Relaxed structures from a DFT study of a Si dangling bond (backed by two Ge and one O) near the interface of HfO2/SiO2 on Si0.75Ge0.25(001) strained to Si

They can include metastable forms and reference structures, such as a clean host or a free molecule. Learned potentials proposed many of the starting structures, and made any amorphous part.

A reaction's end (Ge22H4Hf33O130Si100, charge +1, net moment 1 μB), relaxed in r2SCAN:
289
Lattice="10.8885 0 0 0 10.8885 0 1.0626 -0.3853 38.1647" pbc="T T T"
Si 1.448 1.701 0.074
O 2.905 2.45 0.099
Si 3.999 3.683 0.234
O 8.374 8.067 0.17
Si 9.509 9.235 0.213
Si 2.03 7.009 0.294
Si 4.176 9.322 0.338
Si 7.266 6.913 0.407
Si 7.543 1.769 0.458
Si 9.221 3.509 0.493
Si 0.286 8.094 1.508
Si 8.525 0.002 1.63
Si 5.73 2.727 1.615
Si 3.06 5.389 1.611
Ge 5.67 8.084 1.723
Ge 0.144 2.62 1.785
Ge 8.369 5.316 1.758
Ge 3.228 10.643 2.004
Ge 1.588 4.117 3.011
Si 9.859 6.739 2.982
Ge 7.084 9.565 3.015
Si 4.462 1.396 3.093
Si 4.334 6.681 3.113
Si 1.519 9.409 3.067
Si 9.785 1.21 3.189
Si 6.961 4.038 3.157
Ge 2.969 2.7 4.433
Si 2.961 8.087 4.43
Ge 8.463 8.101 4.39
Si 5.718 -0.04 4.484
Si 8.387 2.649 4.452
Si 0.239 5.428 4.452
Si 5.683 5.404 4.542
Si 0.277 10.792 4.525
Si 1.625 1.306 5.845
Si 7.053 1.319 5.833
Si 9.769 4.034 5.806
Si 4.307 4.056 5.847
Si 1.595 6.76 5.805
Si 7.074 6.775 5.845
Si 4.326 9.471 5.812
Si 9.783 9.456 5.833
Ge 8.416 -0.059 7.208
Si 3.002 -0.024 7.203
Si 0.246 2.68 7.198
Ge 5.658 2.662 7.201
Ge 2.949 5.419 7.225
Si 8.441 5.414 7.196
Ge 0.224 8.079 7.217
Si 5.702 8.131 7.212
Si 4.328 1.31 8.623
Si 9.788 1.32 8.58
Si 1.578 4.042 8.596
Ge 7.041 4.072 8.584
Si 9.753 6.737 8.633
Si 4.357 6.766 8.594
Ge 1.609 9.506 8.582
Si 7.047 9.478 8.608
Si 2.985 2.732 9.943
Si 11.083 -0.055 9.958
Si 5.726 -0.025 9.972
Ge 8.397 2.65 9.993
Si 5.672 5.414 9.991
Si 11.126 5.392 9.987
Ge 3.002 8.124 10
Si 8.399 8.126 9.985
Si 1.593 1.34 11.18
Si 9.734 4.064 11.326
Si 7.019 6.779 11.33
Si 4.407 9.515 11.328
Si 7.033 1.293 11.433
Si 4.344 4.058 11.396
Si 1.592 6.755 11.36
Si 9.731 9.491 11.391
Ge 2.998 0.058 12.559
Ge 11.087 2.606 12.583
Ge 8.366 5.425 12.737
Si 3.008 5.484 12.735
Si 11.131 8.129 12.719
Si 8.367 -0.075 12.833
Si 5.695 2.68 12.804
Ge 5.714 8.145 12.784
Ge 1.589 4.027 13.912
Si 1.674 9.548 13.913
Si 4.321 1.286 14.126
Si 9.793 1.272 14.1
Si 9.774 6.803 14.114
Si 7.009 4.059 14.2
Si 4.259 6.873 14.212
Ge 7.059 9.479 14.381
Si 0.569 0.131 15.333
Si 2.664 2.463 15.265
Si 10.952 5.167 15.27
Si 8.738 2.924 15.357
Si 3.281 8.726 15.399
Si 5.084 10.371 15.448
Si 5.856 5.722 15.476
Si 8.276 7.792 15.653
O 1.595 1.33 15.763
O 9.851 4.053 15.823
O 7.091 6.703 15.907
H 0.842 5.776 16.367
O 3.073 3.286 16.597
O 8.194 2.154 16.687
O 11.206 10.197 16.73
H 5.338 -0.092 16.854
O 5.1 5.398 16.879
O 2.494 8.607 16.862
O 8.921 8.059 17.136
Si 1.291 9.323 17.718
O 6.49 3.557 18.018
Si 2.599 3.357 18.146
Si 7.859 2.705 18.177
O 10.034 5.88 18.151
O 1.074 3.951 18.25
Si 5.317 4.639 18.285
Si 9.797 7.468 18.381
O 11.235 8.208 18.407
O 2.691 1.872 18.746
O 9.231 3.445 18.67
O 3.836 4.195 18.809
Si 10.507 4.47 18.823
O 1.969 10.239 18.861
O 7.412 1.506 19.134
O 5.951 5.571 19.444
Si 2.063 0.74 19.698
O 9.001 7.715 19.795
O 0.56 1.268 20.04
O 6.651 10.071 20.139
Si 7.516 0.544 20.416
O 10.727 4.741 20.387
O 9.116 0.266 20.578
O 2.92 0.566 21.048
Si 6.375 5.196 20.966
Si 10.376 1.038 21.203
O 7.819 4.54 21.236
Si 9.188 7.996 21.387
Hf 5.979 8.81 21.477
O 5.268 4.165 21.59
O 6.367 6.672 21.66
O 10.354 8.969 21.727
O 7.07 1.209 21.808
O 3.235 5.766 21.815
O 10.015 2.425 22.043
Hf 9.701 4.471 21.99
O 4.123 8.243 22.023
O 9.317 6.59 22.246
O 7.846 8.577 22.207
O 2.834 3.149 22.317
Si 3.871 4.373 22.343
O 1.527 7.704 22.303
O 11.027 0.292 22.488
Si 2.993 7.196 22.518
O 5.371 10.292 22.734
Hf 3.132 1.047 22.955
O 11.274 4.829 23.297
Hf 0.675 9.247 23.273
O 2.564 9.964 23.449
Hf 7.565 6.653 23.484
Hf 6.56 0.863 23.695
O 4.89 1.979 23.735
O 1.568 1.829 23.888
O 3.82 4.61 24.002
O 6.448 5.027 23.967
Hf 10.413 1.555 24.104
O 8.84 4.88 24.103
O 8.387 2.003 24.155
O 3.327 7.221 24.195
O 5.858 7.637 24.176
Hf 1.824 3.845 24.324
Hf 4.417 9.208 24.279
O 11.442 7.849 24.811
Hf 10.41 6.055 24.877
O 8.709 7.479 24.931
O 10.607 10.618 24.881
Hf 5.014 5.945 25.125
O 6.19 10.166 25.052
O 3.69 0.366 25.202
Hf 7.482 3.626 25.157
O 10.974 3.092 25.403
O 1.356 5.5 25.617
O 6.561 1.692 25.702
Hf 4.521 2.229 25.866
O 2.693 3.033 26.053
O 5.567 4.038 26.079
Hf 2.131 7.339 26.158
O 3.689 8.795 26.179
O 6.669 6.306 26.462
O 3.737 6.046 26.657
O 9.763 6.024 26.749
O 8.573 9.797 26.669
Hf 6.792 -0.216 26.913
Hf 8.271 7.616 26.922
Hf 10.493 10.444 26.931
O 1.424 0.799 26.991
O 1.256 9.145 27.015
Hf 2.991 10.503 27.041
O 7.971 3.789 27.05
O 9.893 1.477 27.183
Hf 0.911 2.741 27.299
O 4.661 0.923 27.501
O 6.468 8.841 27.708
Hf 6.481 4.95 28.026
O 1.913 6.925 28.22
O 9.952 7.977 28.158
O 7.239 1.164 28.346
O 10.366 3.944 28.337
Hf 8.849 2.532 28.517
O 2.211 3.819 28.469
O 4.872 3.703 28.592
Hf 3.352 5.496 28.634
O 7.995 6.207 28.678
Hf 9.928 5.889 28.883
O 5.194 6.417 28.996
O 2.742 9.749 29.009
O 10.588 10.361 29.019
Hf 11.696 8.543 29.119
Hf 5.567 1.92 29.337
O 0.895 1.894 29.48
O 7.261 3.502 29.542
Hf 5.735 8.353 29.53
O 5.378 10.508 29.801
O 3.704 1.542 30.045
Hf 2.321 2.993 30.341
O 11.034 6.978 30.266
O 9.25 1.929 30.422
O 2.883 5.137 30.532
O 7.351 8.22 30.511
Hf 10.864 0.526 30.714
Hf 3.577 10.394 30.654
O 9.486 4.734 30.823
O 4.368 8.501 31.041
O 0.89 9.398 31.032
O 5.807 2.563 31.38
Hf 7.884 3.283 31.531
O 1.916 0.898 31.728
O 0.99 3.73 31.769
Si 10.517 4.565 32.041
Si 7.669 8.438 32.077
O 3.44 3.406 32.245
O 7.043 4.974 32.233
Hf 11.119 7.913 32.276
O 9.847 0.116 32.407
O 2.342 7.25 32.409
O 9.128 7.883 32.37
O 7.416 9.988 32.436
Hf 2.451 5.221 32.583
Si 4.791 2.642 32.653
O 7.763 1.733 32.763
O 11.18 5.848 32.756
O 6.454 7.635 32.9
O 3.166 9.877 32.854
Si 8.372 0.274 33.038
O 4.233 1.154 33.03
Si 2.713 0.52 33.115
O 9.631 3.663 33.114
O 4.677 5.983 33.079
Hf 4.009 7.989 33.09
Si 6.323 5.985 33.229
O 5.423 3.352 33.988
O 11.168 8.732 34.097
O 1.87 0.87 34.416
O 2.416 5.221 34.557
O 8.251 0.081 34.668
O 7.102 5.906 34.671
Si 9.885 3.507 34.761
O 11.446 3.045 34.986
O 3.377 7.65 34.971
Si 1.87 2.146 35.423
O 8.757 2.539 35.367
O 3.451 2.594 35.43
O 9.559 4.963 35.355
O 9.212 7.513 35.43
Si 5.084 2.792 35.492
Si 10.732 8.141 35.519
O 6.17 1.564 35.624
Si 8.425 6.106 35.595
Si 2.414 6.472 35.571
Si 7.788 1.259 35.663
O 11.787 6.97 35.891
O 5.38 3.703 36.824
O 10.814 9.2 36.793
O 1.599 1.674 36.934
O 2.859 5.888 37.037
O 7.857 5.973 37.122
O 8.123 0.797 37.174
H 10.728 3.615 37.338
H 2.749 -0.145 38.129
O 4.069 7.889 38.074

A reaction's end (Ge22H4Hf33O130Si100, charge +1, net moment 1 μB), relaxed in r2SCAN:
289
Lattice="10.8885 0 0 0 10.8885 0 1.0626 -0.3853 38.1647" pbc="T T T"
O 2.814 2.808 0.097
Si 4.034 3.888 0.211
O 8.136 8.238 0.191
Si 9.415 9.286 0.201
Si 1.558 1.802 0.327
Si 7.362 6.84 0.305
Si 1.977 7.076 0.286
Si 3.998 9.495 0.282
Si 7.489 1.84 0.473
Si 9.138 3.601 0.482
H 5.934 7.247 0.809
Si 0.2 8.146 1.482
Ge 2.754 0.133 1.581
Si 8.52 0.107 1.627
Si 5.656 2.796 1.599
Si 3.051 5.535 1.636
Ge 0.05 2.799 1.775
Ge 8.337 5.38 1.813
Ge 5.372 8.445 1.909
Si 4.286 1.405 2.952
Ge 1.554 4.237 3.014
Si 9.819 6.822 3.002
Si 1.465 9.534 2.975
Ge 7.093 9.685 3.033
Si 9.754 1.336 3.189
Si 6.868 4.104 3.151
Si 4.247 6.792 3.198
Si 5.591 0.072 4.404
Si 8.32 2.741 4.443
Ge 2.92 2.758 4.377
Si 2.845 8.234 4.416
Ge 8.408 8.168 4.399
Si 0.23 -0.016 4.486
Si 0.198 5.52 4.464
Si 5.63 5.486 4.554
Si 1.571 1.388 5.819
Si 6.96 1.397 5.783
Si 4.235 4.12 5.82
Si 9.713 4.117 5.798
Si 1.53 6.872 5.805
Si 9.73 9.55 5.812
Si 4.259 9.571 5.79
Si 7.019 6.85 5.856
Ge 8.335 0.029 7.166
Si 2.945 0.067 7.188
Ge 5.592 2.738 7.177
Si 11.078 2.751 7.175
Ge 2.887 5.503 7.193
Si 8.392 5.492 7.195
Si 5.632 8.217 7.188
Ge 11.043 8.173 7.214
Si 9.721 1.393 8.55
Si 4.271 1.389 8.613
Si 1.52 4.122 8.57
Ge 6.984 4.141 8.567
Si 4.299 6.84 8.572
Si 9.697 6.818 8.63
Ge 1.556 9.59 8.571
Si 6.986 9.556 8.584
Si 11.018 0.022 9.935
Si 2.927 2.813 9.923
Si 5.67 0.047 9.957
Ge 8.342 2.719 9.974
Si 5.615 5.488 9.969
Si 11.074 5.464 9.972
Ge 2.945 8.194 9.982
Si 8.335 8.203 9.968
Si 1.534 1.415 11.155
Si 9.684 4.131 11.31
Si 1.542 6.822 11.347
Si 6.965 6.848 11.316
Si 4.356 9.579 11.313
Si 6.983 1.36 11.418
Si 4.29 4.13 11.378
Si 9.675 9.562 11.373
Ge 2.94 0.124 12.528
Ge 11.038 2.675 12.569
Si 2.957 5.549 12.723
Ge 8.315 5.491 12.717
Si 11.076 8.196 12.7
Si 8.316 -0.009 12.82
Si 5.642 2.747 12.782
Ge 5.663 8.207 12.775
Ge 1.545 4.087 13.905
Si 1.628 9.609 13.891
Si 4.27 1.343 14.096
Si 9.751 1.331 14.085
Si 9.727 6.863 14.098
Si 6.966 4.114 14.181
Si 4.217 6.922 14.206
Ge 7.016 9.538 14.375
Si 2.623 2.514 15.25
Si 0.527 0.185 15.32
Si 8.694 2.979 15.34
Si 10.904 5.226 15.255
Si 3.238 8.778 15.37
Si 5.033 10.43 15.424
Si 5.819 5.766 15.468
Si 8.236 7.843 15.648
O 1.549 1.386 15.754
O 9.8 4.114 15.81
O 7.043 6.761 15.894
H 0.79 5.837 16.355
O 3.057 3.317 16.587
O 8.156 2.196 16.667
O 11.168 10.246 16.718
H 5.271 -0.023 16.83
O 2.447 8.644 16.83
O 5.095 5.415 16.883
O 8.883 8.079 17.137
Si 1.254 9.361 17.694
O 6.454 3.548 18.047
Si 2.581 3.383 18.134
Si 7.841 2.716 18.171
O 1.053 3.971 18.23
O 10.02 5.906 18.158
Si 5.299 4.654 18.288
Si 9.771 7.492 18.376
O 11.2 8.249 18.392
O 2.679 1.899 18.741
O 9.211 3.467 18.654
O 3.811 4.225 18.806
Si 10.489 4.486 18.812
O 1.952 10.264 18.837
O 7.435 1.496 19.122
O 5.944 5.578 19.45
Si 2.061 0.756 19.684
O 8.985 7.726 19.8
O 0.561 1.277 20.045
O 6.664 10.061 20.134
Si 7.527 0.537 20.407
O 10.722 4.732 20.38
O 9.124 0.25 20.583
O 2.927 0.561 21.028
Si 6.386 5.181 20.962
Si 10.383 1.024 21.208
O 7.83 4.522 21.227
Si 9.19 7.982 21.393
Hf 5.997 8.79 21.466
O 5.284 4.144 21.585
O 6.384 6.651 21.67
O 10.365 8.943 21.738
O 7.075 1.2 21.801
O 3.251 5.743 21.815
Hf 9.711 4.452 21.988
O 4.149 8.216 22.044
O 10.024 2.407 22.055
O 9.319 6.571 22.244
O 7.852 8.565 22.22
O 2.852 3.126 22.317
Si 3.889 4.35 22.342
O 1.548 7.683 22.302
O 11.038 0.268 22.487
Si 3.011 7.169 22.524
O 5.387 10.266 22.728
Hf 3.15 1.018 22.939
O 11.292 4.801 23.297
Hf 0.693 9.22 23.275
O 2.583 9.942 23.442
Hf 7.577 6.623 23.493
Hf 6.578 0.833 23.688
O 4.903 1.943 23.738
O 1.59 1.797 23.884
O 3.84 4.583 24.001
O 6.468 4.99 23.972
Hf 10.434 1.524 24.108
O 8.858 4.848 24.104
O 8.407 1.966 24.16
O 3.342 7.188 24.2
O 5.876 7.597 24.201
Hf 1.846 3.812 24.319
Hf 4.436 9.175 24.276
O 11.462 7.813 24.811
Hf 10.431 6.017 24.881
O 8.732 7.438 24.941
O 10.637 10.585 24.884
O 6.221 10.127 25.041
Hf 5.036 5.904 25.135
O 3.717 0.318 25.212
Hf 7.503 3.589 25.162
O 11 3.058 25.407
O 1.379 5.463 25.617
O 6.58 1.651 25.7
Hf 4.542 2.181 25.87
O 2.716 2.994 26.049
O 5.588 3.992 26.087
Hf 2.154 7.299 26.157
O 3.715 8.753 26.181
O 6.702 6.249 26.473
O 3.759 6.005 26.662
O 8.606 9.749 26.672
O 9.79 5.974 26.757
Hf 6.822 -0.269 26.902
Hf 8.299 7.565 26.931
Hf 10.524 10.4 26.934
O 1.457 0.757 27.002
O 1.28 9.1 27.02
O 7.998 3.734 27.056
Hf 3.022 10.455 27.052
O 9.928 1.433 27.178
Hf 0.942 2.698 27.296
O 4.691 0.872 27.507
O 6.501 8.789 27.704
Hf 6.508 4.892 28.038
O 1.937 6.879 28.223
O 9.974 7.922 28.172
O 7.27 1.106 28.34
O 10.393 3.888 28.348
Hf 8.879 2.472 28.516
O 2.242 3.773 28.469
O 4.902 3.643 28.609
Hf 3.377 5.456 28.64
O 8.024 6.146 28.699
Hf 9.957 5.832 28.89
O 5.227 6.364 28.998
O 2.768 9.693 29.016
O 10.622 10.314 29.025
Hf 0.832 8.491 29.122
Hf 5.601 1.856 29.342
O 0.934 1.842 29.506
O 7.296 3.437 29.549
Hf 5.782 8.299 29.533
O 5.414 10.444 29.803
O 3.739 1.472 30.055
Hf 2.373 2.942 30.337
O 11.064 6.917 30.27
O 9.277 1.853 30.42
O 2.916 5.095 30.536
O 7.4 8.186 30.518
Hf 10.904 0.467 30.731
Hf 3.612 10.328 30.659
O 9.537 4.639 30.866
O 4.408 8.43 31.033
O 0.92 9.335 31.039
O 5.855 2.475 31.387
Hf 7.933 3.201 31.528
O 1.955 0.824 31.763
O 1.068 3.662 31.784
Si 10.583 4.469 32.072
Si 7.717 8.378 32.088
O 3.504 3.351 32.224
O 7.085 4.895 32.209
Hf 11.166 7.835 32.273
O 9.883 0.071 32.43
O 2.39 7.183 32.415
O 9.173 7.812 32.376
O 7.462 9.92 32.479
Hf 2.511 5.153 32.596
Si 4.838 2.575 32.66
O 7.797 1.677 32.789
O 11.229 5.774 32.762
O 3.236 9.807 32.846
O 6.5 7.558 32.895
Si 8.411 0.22 33.07
Si 2.765 0.441 33.139
O 4.272 1.098 33.06
O 4.728 5.908 33.086
Hf 4.064 7.92 33.086
O 9.771 3.511 33.153
Si 6.376 5.904 33.212
O 5.442 3.307 33.995
O 11.216 8.699 34.08
O 1.951 0.726 34.474
O 2.433 5.173 34.574
O 7.203 5.806 34.629
O 8.276 0.049 34.703
Si 10.002 3.383 34.805
O 3.433 7.59 34.966
O 11.517 2.838 35.183
O 9.715 4.892 35.294
O 8.797 2.506 35.404
O 9.275 7.439 35.387
O 3.492 2.517 35.493
Si 5.115 2.786 35.515
Si 8.549 6.002 35.511
Si 10.771 8.118 35.5
Si 1.964 1.927 35.565
Si 2.452 6.432 35.578
Si 7.813 1.235 35.691
O 6.201 1.563 35.67
O 11.84 6.975 35.907
O 5.437 3.787 36.776
O 10.763 9.175 36.776
O 1.838 1.269 37.048
O 8.026 5.827 37.051
O 2.873 5.871 37.06
O 8.133 0.782 37.206
H 10.682 3.713 37.342
O 3.999 7.952 38.013

A reaction's end (Ge22H4Hf33O130Si100, charge +1, net moment 1 μB), relaxed in r2SCAN:
289
Lattice="10.8885 0 0 0 10.8885 0 1.0626 -0.3853 38.1647" pbc="T T T"
O 2.842 2.79 0.099
Si 3.926 9.41 0.144
Si 4.047 3.889 0.203
O 8.153 8.25 0.212
Si 9.431 9.272 0.204
Si 1.59 1.777 0.321
Si 1.903 7.058 0.266
Si 7.21 6.941 0.367
Si 7.506 1.857 0.462
Si 9.152 3.621 0.464
Ge 5.334 7.944 1.411
Ge 2.811 0.086 1.549
Si 0.178 8.124 1.508
Si 8.599 0.154 1.605
Si 5.675 2.806 1.597
Si 3.061 5.55 1.61
Ge 0.075 2.811 1.749
Ge 8.307 5.407 1.75
H 6.242 9.221 1.943
Si 4.297 1.403 2.924
Ge 1.561 4.249 2.999
Si 9.792 6.794 2.989
Si 1.489 9.525 2.951
Si 6.906 4.109 3.136
Ge 7.219 9.847 3.142
Si 9.802 1.368 3.198
Si 4.284 6.797 3.177
Si 5.583 0.111 4.422
Ge 2.928 2.757 4.354
Si 8.341 2.751 4.442
Ge 8.404 8.142 4.391
Si 2.878 8.239 4.385
Si 0.258 -0.024 4.471
Si 0.201 5.527 4.455
Si 5.647 5.474 4.535
Si 1.586 1.388 5.808
Si 6.979 1.417 5.791
Si 4.244 4.117 5.803
Si 9.731 4.121 5.799
Si 1.555 6.879 5.778
Si 4.272 9.567 5.786
Si 9.739 9.553 5.793
Si 7.01 6.845 5.856
Ge 8.347 0.028 7.158
Si 2.959 0.07 7.18
Si 0.203 2.749 7.17
Ge 5.601 2.751 7.178
Ge 2.896 5.502 7.176
Si 8.404 5.497 7.189
Si 5.638 8.218 7.191
Ge 11.06 8.174 7.192
Si 9.732 1.393 8.544
Si 4.285 1.391 8.607
Si 1.534 4.123 8.561
Ge 6.994 4.15 8.566
Si 4.302 6.838 8.566
Si 9.713 6.823 8.618
Ge 1.564 9.594 8.559
Si 6.998 9.557 8.579
Si 11.028 0.023 9.929
Si 2.939 2.814 9.917
Si 5.681 0.047 9.951
Ge 8.351 2.72 9.967
Si 5.623 5.493 9.967
Si 11.085 5.465 9.963
Ge 2.95 8.195 9.973
Si 8.35 8.204 9.962
Si 1.544 1.417 11.15
Si 9.693 4.132 11.303
Si 1.549 6.822 11.341
Si 6.976 6.85 11.31
Si 4.364 9.579 11.306
Si 6.992 1.361 11.413
Si 4.3 4.131 11.375
Si 9.686 9.562 11.369
Ge 2.949 0.124 12.523
Ge 11.046 2.676 12.563
Si 2.965 5.55 12.718
Ge 8.324 5.49 12.713
Si 11.084 8.195 12.696
Si 8.325 -0.008 12.815
Si 5.651 2.747 12.778
Ge 5.672 8.209 12.769
Ge 1.553 4.087 13.902
Si 1.637 9.609 13.886
Si 4.277 1.343 14.092
Si 9.759 1.331 14.08
Si 9.735 6.863 14.095
Si 6.974 4.114 14.178
Si 4.225 6.923 14.2
Ge 7.024 9.54 14.371
Si 2.63 2.514 15.247
Si 0.534 0.183 15.314
Si 8.701 2.977 15.339
Si 10.91 5.225 15.253
Si 3.245 8.778 15.367
Si 5.041 10.431 15.42
Si 5.825 5.766 15.465
Si 8.242 7.844 15.644
O 1.557 1.385 15.747
O 9.807 4.112 15.806
O 7.048 6.763 15.888
H 0.795 5.836 16.353
O 3.059 3.316 16.586
O 8.163 2.193 16.665
O 11.174 10.245 16.711
H 5.279 -0.019 16.825
O 2.453 8.644 16.826
O 5.101 5.416 16.88
O 8.888 8.079 17.134
Si 1.259 9.361 17.69
O 6.458 3.546 18.039
Si 2.583 3.382 18.134
Si 7.844 2.714 18.169
O 1.055 3.972 18.231
O 10.022 5.905 18.158
Si 5.303 4.652 18.285
Si 9.774 7.492 18.375
O 11.205 8.248 18.387
O 2.678 1.9 18.742
O 9.213 3.466 18.652
O 3.815 4.224 18.802
Si 10.491 4.486 18.814
O 1.955 10.265 18.833
O 7.435 1.496 19.122
O 5.948 5.573 19.449
Si 2.061 0.755 19.685
O 8.989 7.727 19.798
O 0.559 1.273 20.045
O 6.66 10.061 20.135
Si 7.524 0.537 20.409
O 10.721 4.731 20.381
O 9.121 0.249 20.585
O 2.925 0.56 21.029
Si 6.385 5.179 20.964
Si 10.381 1.022 21.209
O 7.828 4.519 21.229
Si 9.188 7.981 21.393
Hf 5.994 8.79 21.468
O 5.281 4.144 21.586
O 6.381 6.65 21.669
O 10.363 8.942 21.739
O 7.071 1.2 21.802
O 3.247 5.742 21.816
Hf 9.71 4.451 21.99
O 4.145 8.214 22.043
O 10.022 2.405 22.055
O 9.316 6.569 22.243
O 7.849 8.564 22.219
O 2.849 3.124 22.318
Si 3.885 4.349 22.343
O 1.545 7.682 22.303
O 11.035 0.267 22.488
Si 3.008 7.168 22.525
O 5.384 10.265 22.731
Hf 3.146 1.017 22.941
O 11.289 4.8 23.3
Hf 0.689 9.218 23.278
O 2.58 9.94 23.443
Hf 7.574 6.622 23.494
Hf 6.574 0.832 23.69
O 4.898 1.941 23.741
O 1.587 1.796 23.886
O 3.836 4.582 24.002
O 6.465 4.989 23.974
Hf 10.43 1.522 24.109
O 8.855 4.846 24.105
O 8.404 1.964 24.161
O 3.339 7.188 24.201
O 5.873 7.596 24.201
Hf 1.843 3.811 24.323
Hf 4.432 9.175 24.28
O 11.458 7.811 24.814
Hf 10.426 6.015 24.885
O 8.727 7.435 24.944
O 10.633 10.584 24.887
O 6.217 10.126 25.043
Hf 5.033 5.903 25.137
O 3.712 0.316 25.215
Hf 7.499 3.587 25.165
O 10.995 3.056 25.409
O 1.375 5.461 25.621
O 6.576 1.65 25.702
Hf 4.538 2.179 25.874
O 2.712 2.992 26.05
O 5.583 3.991 26.087
Hf 2.15 7.297 26.16
O 3.711 8.751 26.184
O 6.697 6.248 26.477
O 3.754 6.003 26.663
O 8.602 9.746 26.676
O 9.784 5.971 26.762
Hf 6.818 -0.271 26.906
Hf 8.294 7.563 26.936
Hf 10.52 10.399 26.937
O 1.453 0.755 27.006
O 1.275 9.098 27.023
O 7.992 3.731 27.06
Hf 3.017 10.452 27.056
O 9.923 1.431 27.183
Hf 0.934 2.695 27.299
O 4.686 0.869 27.509
O 6.495 8.788 27.71
Hf 6.504 4.89 28.042
O 1.932 6.876 28.224
O 9.969 7.918 28.176
O 7.264 1.104 28.344
O 10.387 3.886 28.354
Hf 8.872 2.47 28.524
O 2.236 3.766 28.471
O 4.897 3.64 28.609
Hf 3.371 5.45 28.639
O 8.018 6.143 28.703
Hf 9.951 5.829 28.896
O 5.218 6.361 29
O 2.764 9.69 29.02
O 10.615 10.31 29.028
Hf 0.827 8.487 29.126
Hf 5.594 1.852 29.346
O 0.922 1.838 29.509
Hf 5.77 8.297 29.538
O 7.291 3.437 29.554
O 5.404 10.444 29.809
O 3.729 1.472 30.056
Hf 2.361 2.938 30.342
O 11.059 6.914 30.274
O 9.269 1.85 30.427
O 2.905 5.089 30.533
O 7.385 8.18 30.524
Hf 10.895 0.463 30.735
Hf 3.603 10.327 30.667
O 9.53 4.635 30.881
O 4.401 8.432 31.043
O 0.916 9.333 31.041
O 5.851 2.469 31.39
Hf 7.925 3.204 31.535
O 1.947 0.821 31.764
O 1.057 3.661 31.794
Si 10.575 4.471 32.09
Si 7.706 8.378 32.093
O 3.499 3.349 32.222
O 7.077 4.894 32.222
Hf 11.156 7.836 32.279
O 9.877 0.065 32.434
O 2.384 7.182 32.417
O 9.165 7.816 32.376
O 7.453 9.922 32.477
Hf 2.506 5.152 32.593
Si 4.83 2.57 32.659
O 7.799 1.679 32.796
O 11.224 5.779 32.77
O 6.493 7.558 32.906
O 3.221 9.805 32.861
Si 8.404 0.218 33.074
Si 2.753 0.441 33.144
O 4.262 1.093 33.058
O 4.72 5.906 33.087
Hf 4.054 7.917 33.097
O 9.763 3.534 33.186
Si 6.369 5.904 33.226
O 5.438 3.297 33.994
O 11.205 8.69 34.088
O 1.935 0.741 34.472
O 2.421 5.147 34.568
O 7.185 5.806 34.647
O 8.264 0.039 34.706
Si 9.985 3.396 34.838
O 3.424 7.556 34.973
O 11.505 2.848 35.206
O 8.791 2.491 35.416
O 9.665 4.886 35.366
O 9.262 7.437 35.404
O 3.488 2.519 35.496
Si 5.112 2.781 35.515
Si 10.762 8.104 35.508
Si 1.957 1.936 35.571
Si 8.508 6.015 35.567
Si 2.435 6.401 35.576
Si 7.805 1.222 35.697
O 6.194 1.555 35.677
O 11.827 6.952 35.902
O 5.441 3.788 36.769
O 10.781 9.164 36.782
O 1.851 1.264 37.051
O 2.835 5.813 37.059
O 7.936 5.904 37.091
O 8.13 0.768 37.215
H 10.722 3.708 37.328
O 3.752 8.027 37.929
